Relaxed crystal structures

LiScSi2O6 (C2/c), relaxed in r2SCAN+rVV10:
{"group": "C2/c", "cell": {"a": 9.731, "b": 8.95, "c": 5.343, "beta": 110.13}, "sites": [["Li", "4e", 0, 0.2529, 0.25], ["Sc", "4e", 0, 0.6057, 0.25], ["Si", "8f", 0.1996, 0.0869, 0.7236], ["O", "8f", 0.1212, 0.4159, 0.158], ["O", "8f", 0.1284, 0.2494, 0.6477], ["O", "8f", 0.1439, 0.0131, 0.9517]]}
